Relaxed structures: amorphous As15Te59Se26

A learned potential made each cell by melting and quenching, and DFT then relaxed it at 0 K.

A cell of the glass, with its volume free (As16Se27Te61), relaxed in r2SCAN+rVV10:
104
Lattice="15.1299 0 0 0 15.1299 0 0 0 15.1299" pbc="T T T"
Te 2.982 7.582 0.074
Te 2.781 10.76 0.195
Te 10.495 3.384 0.426
Se 10.833 14.22 0.398
Te 7.147 0.021 0.458
Te 7.85 4.24 0.545
As 5.389 10.796 0.655
Te 14.484 12.64 0.66
Te 4.612 14.308 1.14
Te 14.342 9.03 1.212
Se 8.415 12.032 1.224
Te 2.654 1.693 2.068
Te 14.043 6.549 2.216
As 9.777 10.404 2.298
Se 4.835 2.994 2.52
Se 1.148 3.834 2.511
Te 10.971 6.844 2.509
As 14.168 2.634 2.692
Te 1.871 11.703 2.674
As 11.66 14.029 2.669
Se 10.724 2.237 2.828
Te 8.01 6.909 2.857
Se 11.89 11.594 2.883
Se 2.375 7.796 3.043
Se 5.525 10.058 2.981
Se 7.659 4.495 3.64
Se 14.911 0.5 3.701
Se 9.552 14.283 3.846
As 3.354 9.832 3.934
Te 6.216 1.32 3.989
As 11.077 4.006 4.402
Se 8.801 10.487 4.543
Se 13.547 3.947 4.6
Te 14.061 9.196 5.045
Te 1.707 1.274 5.168
Te 14.95 11.873 5.298
Te 5.302 13.118 5.28
Te 1.247 7.258 5.387
As 10.913 11.153 5.491
Te 3.236 5.095 5.612
Te 10.387 7.249 5.758
As 10.035 13.435 6.016
Se 5.336 6.52 6.06
Te 9.801 2.394 6.278
Te 7.175 4.692 6.252
Se 12.231 14.365 6.433
Te 5.426 2.114 6.521
Te 5.756 10.914 6.848
Te 12.617 6.423 7.162
Te 3.268 9.736 7.248
Te 3.864 14.542 7.24
Te 0.055 0.704 7.537
Te 8.595 8.24 7.74
Te 13.764 8.913 7.838
Te 1.878 4.81 8.068
Te 0.056 11.926 8.054
Te 13.102 2.542 8.285
Te 10.372 10.468 8.273
Se 8.055 0.452 8.531
Te 10.242 3.987 8.515
Te 12.554 13.148 8.749
Se 8.365 12.022 8.955
Te 3.683 3.041 9.344
Se 5.879 4.603 9.461
Te 5.052 13.417 9.54
As 9.541 14.029 9.623
As 4.767 7.724 9.706
Se 3.452 9.769 9.844
Te 1.61 0.662 9.937
Te 14.308 4.262 10.072
Te 9.109 2.196 10.419
As 8.136 6.47 10.461
Te 7.09 8.888 10.54
Te 5.661 0.685 10.758
Te 10.754 6.755 10.966
Te 0.799 8.219 11.332
Te 1.062 12.528 11.299
Te 11.534 9.278 11.62
As 13.915 14.008 11.587
Se 3.868 6.749 11.688
As 5.333 4.806 11.83
Se 12.26 12.422 11.784
Te 15.032 2.577 12.164
Te 8.804 14.243 12.219
Te 10.931 3.61 12.372
Te 3.455 0.937 12.515
Se 11.43 1.065 12.634
Se 7.451 5.684 12.622
Se 14.552 6.53 12.653
Te 6.998 12.189 12.655
Te 0.182 10.438 12.924
Se 2.323 4.012 13.59
Te 3.318 13.578 13.829
Te 6.899 2.244 13.993
As 8.988 11.17 14.038
Se 13.916 3.792 14.19
Te 14.643 14.779 14.161
Te 5.709 8.62 14.34
Se 8.402 8.914 14.333
As 0.577 5.432 14.576
Te 11.996 9.271 14.584
As 12.286 0.912 14.877
Te 11.192 6.61 14.873
Te 4.164 5.043 15.121

A cell of the glass, with its volume free (As14Se25Te57), relaxed in r2SCAN+rVV10:
96
Lattice="14.8123 0 0 0 14.8123 0 0 0 14.8123" pbc="T T T"
As 0.805 5.839 0.151
Te 5.943 5.852 0.25
Te 13.706 11.278 0.165
Te 9.614 12.489 0.325
Te 11.886 8.302 0.483
Se 1.955 13.695 0.513
As 12.324 4.682 1.112
Se 9.59 1.413 1.311
Se 13.133 2.409 1.281
Te 5.92 2.151 1.703
Se 1.654 10.194 1.669
Te 7.888 7.3 1.762
Se 12.394 14.077 1.752
Te 5.915 13.587 2.087
Te 3.881 6.883 2.16
As 8.283 3.117 2.507
Te 5.871 10.807 2.462
Te 10.539 9.103 2.747
As 11.527 1.309 2.755
Te 0.937 1.345 3.358
Se 2.251 3.549 3.357
Te 14.446 6.196 3.52
Te 11.971 12.412 3.707
Te 2.186 8.847 3.782
Se 10.629 6.815 3.894
Te 0.511 12.543 4.045
Te 9.32 13.402 4.124
Te 6.093 7.429 4.177
Te 2.746 14.326 4.497
Te 4.988 1.572 4.784
Te 4.379 10.434 4.771
Te 8.485 2.253 5.035
Se 6.686 5 5.014
Te 6.463 14.065 5.019
As 1.166 4.76 5.196
Se 13.37 9.084 5.167
As 12.65 6.812 5.346
Te 8.444 9.065 5.518
Se 10.199 4.064 5.614
Se 2.921 6.342 5.729
Te 13.713 13.869 5.882
As 8.549 5.804 6.366
Te 11.621 10.495 6.515
Te 9.996 13.674 6.849
Te 13.778 2.358 6.886
Te 7.045 10.895 6.986
Te 1.965 10.276 7.316
Te 1.764 2.297 7.363
As 1.641 14.478 7.359
Te 7.697 0.186 7.683
Se 13.265 12.046 7.804
Te 4.91 2.014 7.867
Te 3.645 5.5 8.084
Se 10.883 6.91 8.215
Te 0.361 8.225 8.288
Te 4.121 14.08 8.346
Se 7.926 4.713 8.46
Te 13.623 4.571 8.56
Te 6.532 8.693 8.714
As 10.473 4.562 8.834
Te 2.294 11.819 9.574
Se 0.557 13.755 9.634
Se 11.527 1.519 9.65
Te 2.071 6.967 9.968
Te 9.847 8.509 10.001
Se 0.021 3.748 10.605
Te 13.484 10.793 10.61
Te 4.432 2.1 10.689
Te 7.993 2.118 10.724
Te 5.668 10.396 10.7
Te 6.964 6.334 11.037
Te 13.737 1.427 11.142
Te 4.538 4.803 11.078
Se 10.626 4.79 11.223
Se 7.949 14.475 11.417
Te 12.188 8.526 11.518
As 10.472 2.389 11.614
Te 8.198 11.162 11.631
Te 11.801 12.779 11.638
Se 1.517 1.04 12.334
Se 4.68 13.676 12.563
Te 5.66 7.86 13.022
Se 2.675 10.796 13.068
Se 1.004 7.819 13.577
Te 0.118 13.612 13.575
As 6.814 14.422 13.579
As 11.435 11.147 13.718
Te 6.82 2.242 13.788
Se 2.475 4.562 13.765
Se 13.595 5.039 13.89
Te 9.688 6.968 14.081
Te 7.945 10.411 14.309
As 3.871 12.4 14.447
Te 2.189 2.134 14.551
Te 10.024 4.207 14.633
As 2.834 8.971 14.703

A cell of the glass, with its volume free (As16Se27Te61), relaxed in r2SCAN+rVV10:
104
Lattice="15.1912 0 0 0 15.1912 0 0 0 15.1912" pbc="T T T"
Te 11.691 12.71 0.194
Se 2.923 14.826 0.3
Te 2.294 3.421 0.525
Te 0.255 9.927 0.482
Te 13.292 4.167 0.582
Te 11.039 8.648 0.57
As 1.933 12.598 0.723
Te 4.911 2.764 1.031
Te 9.616 0.974 1.059
Te 7.188 14.792 1.505
Te 7.949 6.104 1.704
As 0.141 7.542 1.651
Te 8.346 12.202 1.818
Te 0.56 0.669 1.863
Te 4.119 11.745 2.021
Se 8.927 3.148 2.264
Te 6.259 8.25 2.285
Se 9.449 9.505 2.418
Se 11.932 5.312 2.462
Te 13.145 1.558 2.61
Te 3.897 6.562 2.558
Te 0.297 13.227 2.741
Te 1.378 4.486 2.962
Te 11.618 14.568 3.341
Te 13.487 8.143 3.476
Te 4.179 0.67 3.6
As 10.831 3.539 3.757
Se 6.663 0.694 4.086
Te 2.452 8.193 4.333
Te 11.245 10.578 4.297
Te 0.094 10.097 4.492
Te 3.206 11.301 4.614
As 1.347 2.467 4.784
Se 9.826 5.336 5.028
Te 5.553 5.333 5.098
Te 6.751 7.875 5.248
Se 9.745 12.42 5.227
Se 0.161 5.852 5.491
Te 3.199 14.085 5.544
Te 13.429 14.198 5.469
Se 9.594 1.295 5.628
Te 14.186 3.514 5.706
Te 6.353 11.242 5.932
Se 2.936 3.461 6.28
Te 13.451 11.41 6.315
Te 5.978 1.774 6.796
Te 11.612 5.369 6.903
Te 9.457 8.843 7.128
Te 5.761 13.871 7.108
Te 11.844 1.273 7.173
As 1.527 5.158 7.346
As 8.61 11.529 7.254
Te 6.952 4.553 7.45
Te 13.246 8.497 7.424
Te 3.142 7.208 7.624
As 8.401 1.402 7.699
Te 1.005 0.096 7.851
Te 7.265 7.453 8.213
Se 8.163 14.241 8.3
Se 11.058 3.452 8.454
Te 4.546 10.291 8.51
Se 13.971 0.438 9.046
As 11.39 9.251 9.146
Te 11.226 12.901 9.103
Te 0.62 9.288 9.321
Te 14.323 5.903 9.387
Te 2.834 1.279 9.551
Se 3.653 5.904 9.813
Te 6.512 11.65 9.972
Te 13.822 12.776 9.983
Se 10.695 7.171 10.157
Te 14.848 3.351 10.296
As 3.536 14.112 10.519
Te 2.788 10.455 10.713
Se 7.147 4.944 10.936
As 6.656 1.205 11.007
Te 13.932 10.15 11.174
As 12.675 6.658 11.412
As 10.222 0.472 11.46
As 1.932 6.298 11.533
Te 7.623 9.695 11.523
Te 9.837 13.034 11.485
Te 5.393 3.341 11.932
Se 12.059 4.383 11.939
Se 1.244 4.096 12.195
Se 1.781 13.682 12.185
Se 5.18 14.854 12.181
Te 5.054 8.006 12.548
As 13.688 14.921 12.556
Se 8.329 1.232 12.748
Te 8.349 6.233 12.803
As 2.138 0.574 13.341
Se 11.725 0.934 13.32
Se 3.536 6.016 13.334
Se 15.066 1.381 13.666
Se 1.832 9.375 13.749
Te 10.684 10.592 13.815
Te 10.462 4.798 13.908
Se 4.907 11.536 14.138
Se 13.886 13.05 14.165
Te 7.56 11.126 14.295
As 4.115 9.301 14.674
Te 13.94 6.713 14.785
Te 6.509 4.727 14.954

A cell of the glass, with its volume free (As14Se25Te57), relaxed in r2SCAN+rVV10:
96
Lattice="14.7955 0 0 0 14.7955 0 0 0 14.7955" pbc="T T T"
Te 6.596 8.798 0.367
Se 7.511 12.727 0.592
Te 2.499 12.406 0.838
Te 2.042 5.809 0.87
Te 14.311 14.287 0.99
Te 8.435 4.498 1.229
Te 6.328 1.874 1.329
Te 14.434 4.001 1.366
Se 4.53 14.719 1.369
Te 12.729 1.627 1.761
Se 5.294 6.036 2.039
Te 14.003 8.17 2.13
Te 3.083 10.007 2.28
Te 11.376 12.35 2.253
As 10.288 3.275 2.712
As 9.457 0.895 2.895
Se 10.098 8.583 3.126
Te 9.142 10.977 3.219
As 7.322 5.748 3.352
Te 1.028 13.74 3.449
Te 5.436 11.68 3.476
As 4.327 3.56 3.607
Te 13.996 10.504 3.609
As 1.689 1.509 3.669
As 3.88 7.115 3.731
As 11.519 5.997 4.212
Te 7.219 0.94 4.31
Se 13.777 5.149 4.341
Se 11.139 0.153 4.503
Se 7.448 13.193 4.695
Se 6.429 3.984 4.769
Te 1.781 10.213 4.757
Se 3.758 1.566 4.926
Se 10.08 4.165 4.917
Se 2.963 5.163 4.904
As 10.899 9.306 5.313
Te 5.847 7.801 5.356
Te 14.747 1.433 5.659
Te 4.899 10.383 5.856
Se 11.458 7.131 6.333
Se 8.7 9.609 6.402
Te 13.575 12.692 6.411
Te 9.809 13.876 6.449
As 13.933 4.904 6.8
Te 2.927 13.085 6.76
Te 0.503 7.187 6.857
Se 0.99 3.379 6.953
Se 7.7 6.063 7.589
Te 6.416 1.971 7.949
Te 9.176 2.247 7.907
Se 12.626 1.861 7.996
Te 4.068 5.019 8.031
Te 12.56 10.517 8.024
As 8.88 7.992 8.204
Te 1.37 11.318 8.333
Te 12.058 14.305 8.279
Te 6.53 11.871 8.522
Te 10.023 11.237 8.879
Te 3.56 14.717 8.937
Te 9.548 4.753 9.157
Te 4.348 8.307 9.24
Te 1.757 6.821 9.282
Te 12.527 7.842 9.794
Te 7.067 9.403 9.786
Se 1.387 0.116 10.178
Te 13.922 4.865 10.363
Te 3.149 10.581 10.408
As 9.189 14.171 10.441
Te 0.181 9.041 10.616
Te 6.025 2.146 10.702
Se 0.966 3.139 10.731
Te 4.884 4.738 10.684
Te 6.695 13.449 10.796
Te 11.702 3.221 10.891
Se 10.242 12.189 11.362
Te 7.148 6.312 11.542
Te 13.549 12.386 11.586
Te 10.964 8.393 12.05
Te 1.372 13.102 12.06
Se 9.041 0.89 12.383
Te 5.249 7.963 12.926
As 1.729 4.053 12.974
Te 12.855 14.736 12.964
Te 10.563 4.269 13.302
Se 3.044 2.175 13.731
Se 14.495 3.106 13.745
Te 12.086 6.5 13.748
Se 4.247 11.935 13.739
Te 5.313 3.36 13.837
Te 2.035 7.846 13.798
As 7.652 10.857 13.835
Te 10.327 14.223 14.021
As 5.661 13.856 14.228
Te 14.353 9.149 14.39
Se 9.605 9.681 14.743
Se 11.605 10.932 14.779

A cell of the glass, with its volume free (As16Se27Te61), relaxed in r2SCAN+rVV10:
104
Lattice="15.2253 0 0 0 15.2253 0 0 0 15.2253" pbc="T T T"
Te 12.552 12.03 0.086
Te 14.061 0.748 0.195
Te 2.83 14.877 0.311
Te 6.682 9.555 1.064
As 4.631 4.472 1.16
Se 11.548 14.027 1.198
Te 5.339 1.955 1.423
Te 13.455 3.298 1.414
Te 9.359 8.032 1.44
Te 8.454 13.849 1.428
Te 3.968 10.53 1.529
Te 2.036 4.389 1.612
Te 2.736 8.073 1.7
Te 14.478 7.102 1.858
Se 5.933 13.678 1.945
Te 14.521 11.336 2.042
Te 8.7 4.578 2.23
Te 8.78 1.788 2.337
Se 9.512 11.828 2.786
Te 1.826 1.954 3.047
Se 12.339 6.728 3.148
Te 11.419 1.516 3.323
Se 5.444 5.288 3.353
Te 11.378 9.078 3.551
Te 13.921 13.246 3.867
Te 7.672 10.618 4.009
Te 2.924 13.695 4.149
As 5.462 14.154 4.315
As 3.031 8.093 4.38
Te 5.622 1.626 4.738
Te 3.358 5.504 4.811
As 8.117 6.838 4.833
Te 3.572 11.041 4.757
Te 14.946 4.113 4.891
Te 14.46 1.297 4.978
As 0.179 10.126 5.211
Se 0.814 7.781 5.264
Se 7.848 4.481 5.351
Te 3.087 2.217 5.561
Te 10.714 0.018 5.713
Te 11.821 12.389 5.669
Se 10.295 6.749 5.916
Te 12.94 9.581 6.029
Te 7.423 12.608 6.054
Se 6.475 8.096 6.187
Se 13.222 4.941 6.503
As 9.978 4.448 6.588
Se 12.824 0.91 6.928
Se 3.229 10.767 7.301
Te 4.933 5.784 7.396
As 0.822 10.505 7.591
Te 0 12.976 7.621
Te 7.314 0.057 7.713
Te 9.443 11.442 7.656
Se 0.507 2.787 8.386
Te 7.79 8.722 8.543
Se 4.449 14.115 8.534
Se 4.203 3.482 8.598
As 1.669 5.917 8.585
As 13.779 4.081 8.775
Se 9.224 5.169 8.759
Se 14.71 6.132 9.627
Te 11.55 7.821 9.673
Se 2.419 7.947 9.664
Te 8.496 13.636 9.666
As 5.097 0.719 9.852
Te 8.723 2.922 9.892
As 2.219 3.878 9.928
Te 6.386 6.511 9.95
As 2.446 13.823 9.98
Te 5.179 10.782 10.078
Te 11.535 14.837 10.107
As 14.716 12.74 10.203
Te 12.244 11.746 10.385
Se 14.159 15.074 10.481
Se 9.539 9.022 10.773
Se 2.894 11.595 10.898
Te 13.427 9.234 11.061
As 4.237 7.664 11.18
Se 7.323 0.285 11.297
Se 3.286 0.314 11.458
Se 10.28 3.184 11.907
Te 3.713 5.297 12.305
Te 14.719 3.657 12.537
Te 7.983 7.539 12.655
Te 6.366 10.757 12.656
Te 9.286 12.5 12.719
Te 11.086 14.683 12.892
Se 6.697 3.714 13.179
Te 1.131 6.096 13.278
Te 14.466 13.519 13.504
As 7.556 14.359 13.497
Se 5.557 12.995 13.557
Te 2.494 8.751 13.791
Te 5.141 1.725 13.854
As 8.817 2.82 13.864
Te 1.141 1.588 14.123
Te 15.17 9.833 14.139
Te 12.505 4.228 14.204
Te 9.943 8.913 14.158
Te 1.739 12.706 14.206
Te 13.668 7.455 14.425
Te 5.867 7.408 14.77
Se 9.536 4.841 14.983
